Relaxed structures from a DFT study of the aqueous equilibrium [Sc(HO2)(H2O)5]²⁺ + HO2⁻ ⇌ [Sc(HO2)2(H2O)4]⁺ + H2O; ligand, in any protonation state: peroxide

They can include metastable forms and fragments. Learned potentials proposed many of the starting structures.

A dissolved species (10 H, 8 O and 1 Sc atoms, charge +1, singlet), relaxed in B3LYP-D4 in a continuum of water:
19
pbc="F F F"
Sc -0.097 -0.531 0.016
O -0.857 -1.657 1.527
O 0.586 -1.829 1.698
O 0.288 -1.953 -1.379
O -1.167 -1.829 -1.493
O -2.161 0.379 0.189
O 2.149 -0.288 -0.167
O -0.102 0.985 -1.659
O 0.331 1.195 1.407
H 0.795 -1.317 2.502
H -1.3 -1.376 -2.347
H -2.49 0.565 1.083
H -2.38 1.161 -0.342
H 2.671 -0.242 0.65
H 2.472 0.436 -0.727
H 0.496 0.831 -2.408
H -0.013 1.926 -1.437
H 1.15 1.706 1.305
H -0.371 1.84 1.584

A dissolved species (12 H, 9 O and 1 Sc atoms, charge +1, singlet), relaxed in B3LYP-D4 in a continuum of water:
22
pbc="F F F"
Sc 0.283 -0.06 0.193
O 1.208 1.554 -0.748
O 1.809 1.338 -2.052
O 1.845 -0.731 1.308
O 2.249 -1.12 -0.043
O -1.836 0.651 -0.171
O -0.521 -2.18 0.066
O 0.281 1.797 1.559
O -0.854 -0.607 2.175
O 0.126 -0.636 -2.01
H -0.855 -2.547 -0.767
H -2.477 -0.015 -0.468
H -0.293 -0.607 2.967
H -0.75 -0.501 -2.404
H 0.626 2.572 1.083
H 1.574 2.151 -2.53
H -1.935 1.399 -0.782
H -0.569 2.074 1.935
H -1.151 -2.428 0.761
H -1.618 -0.053 2.403
H 2.137 -2.089 -0.055
H 0.721 0.039 -2.421

A dissolved species (8 H, 7 O and 1 Sc atoms, charge +1, singlet), relaxed in B3LYP-D4 in a continuum of water:
16
pbc="F F F"
Sc -0.029 -0.367 -0.122
O 0.981 -2.099 -0.086
O 1.618 -1.337 0.997
O -1.197 -0.95 -1.65
O -1.728 0.381 -1.319
O -1.396 -0.983 1.48
O 0.12 1.514 1.024
O 1.447 0.634 -1.401
H 2.505 -1.124 0.649
H -1.458 0.94 -2.072
H -2.024 -0.35 1.866
H -1.87 -1.827 1.404
H 0.549 1.53 1.895
H -0.632 2.126 1.08
H 1.486 1.604 -1.446
H 1.627 0.308 -2.297

A dissolved species (10 H, 8 O and 1 Sc atoms, charge +1, singlet), relaxed in B3LYP-D4 in a continuum of water:
19
pbc="F F F"
Sc -0.424 -0.21 -0.197
O -2.261 -0.202 0.673
O -1.54 -1.192 1.475
O -0.677 -0.976 -2.062
O -1.028 -2.129 -1.23
O 1.243 -1.494 0.531
O -1.282 1.707 -1.004
O 0.297 1.166 1.451
O 1.355 0.784 -1.23
H -1.389 -0.74 2.326
H -0.273 -2.738 -1.339
H 1.128 -2.023 1.336
H 2.149 -1.148 0.557
H -1.886 2.219 -0.443
H -0.67 2.347 -1.401
H 0.205 2.124 1.325
H 1.184 1.03 1.82
H 2.039 1.213 -0.69
H 1.829 0.26 -1.896

A dissolved species (14 H, 10 O and 1 Sc atoms, charge +1, singlet), relaxed in B3LYP-D4 in a continuum of water:
25
pbc="F F F"
Sc 0.101 0.13 0.009
O 2.312 -0.408 -2.014
O 1.536 0.657 -1.403
O 0.737 -2.627 1.073
O 1.147 -1.235 1.163
O -1.632 0.514 -1.416
O 1.592 1.243 1.429
O 0.054 2.49 -0.395
O -1.571 -1.363 0.792
O -1.285 1.142 1.527
O 0.086 -1.633 -1.457
H -2.224 -1.674 0.146
H 0.457 2.695 -1.254
H 0.195 -2.475 -0.982
H 1.414 2.197 1.403
H -2.123 -0.265 -1.725
H -1.768 0.477 2.042
H 1.082 -3.003 1.901
H 2.459 -0.071 -2.915
H -0.822 2.907 -0.413
H -0.926 1.781 2.162
H 1.558 0.99 2.365
H -1.029 -2.148 1.026
H 0.95 -1.482 -1.912
H -2.303 1.163 -1.151

A dissolved species (10 H, 8 O and 1 Sc atoms, charge +1, singlet), relaxed in B3LYP-D4 in a continuum of water:
19
pbc="F F F"
Sc -0.097 -0.534 0.027
O -0.896 -1.637 1.533
O 0.539 -1.853 1.721
O 0.302 -1.949 -1.369
O -1.15 -1.813 -1.506
O -2.159 0.388 0.168
O 2.155 -0.334 -0.145
O -0.08 0.995 -1.641
O 0.359 1.16 1.444
H 0.754 -1.343 2.525
H -1.265 -1.351 -2.358
H -2.458 0.678 1.045
H -2.405 1.102 -0.442
H 2.665 -0.001 0.611
H 2.499 0.137 -0.921
H 0.639 0.937 -2.289
H -0.154 1.936 -1.411
H 1.117 1.742 1.273
H -0.365 1.739 1.734

A dissolved species with 12 outer waters (34 H, 20 O and 1 Sc atoms, charge +1, singlet), relaxed in B3LYP-D4 in a continuum of water:
55
pbc="F F F"
Sc -0.466 -0.525 0
O -1.567 -1.029 1.668
O -0.189 -1.339 2.036
O -0.361 -2.382 -0.865
O -1.753 -1.997 -1.1
O -2.272 0.785 -0.315
O 1.791 -0.894 -0.017
O 0.057 0.494 -1.964
O 0.233 1.401 0.943
H 0.036 -0.687 2.768
H -1.835 -1.937 -2.103
H -2.643 1.147 0.508
H -2.378 1.49 -1
H 2.305 -0.205 0.473
H 2.159 -0.919 -0.931
H 0.905 0.145 -2.338
H 0.194 1.461 -1.804
H 1.165 1.398 1.262
H 0.161 2.15 0.311
O 2.981 -0.838 3.655
H 2.84 -1.624 3.076
H 2.09 -0.605 3.987
O -2.517 2.691 -2.258
H -3.359 3.157 -2.375
H -2.389 2.127 -3.057
O -0.026 3.113 -1.213
H 0.51 3.854 -1.532
H -0.925 3.225 -1.596
O -1.924 -1.999 -3.751
H -1.013 -2.337 -3.881
H -1.892 -1.054 -4.021
O 0.41 0.259 4.06
H 0.566 1.155 3.724
H -0.413 0.327 4.61
O 0.699 -2.921 -3.262
H 0.334 -2.824 -2.338
H 0.982 -3.844 -3.346
O -2.686 1.182 2.692
H -2.194 0.373 2.38
H -2.043 1.903 2.615
O 2.559 -2.884 1.8
H 2.288 -2.289 1.065
H 3.389 -3.286 1.504
O -1.704 0.771 -4.057
H -0.997 0.66 -3.376
H -1.248 1.077 -4.856
O 2.296 -0.832 -2.703
H 3.04 -0.598 -3.277
H 1.882 -1.655 -3.067
O -2.014 0.422 5.287
H -2.135 1.132 5.937
H -2.416 0.761 4.452
O 2.841 0.967 1.648
H 3.638 1.499 1.511
H 3.011 0.376 2.432
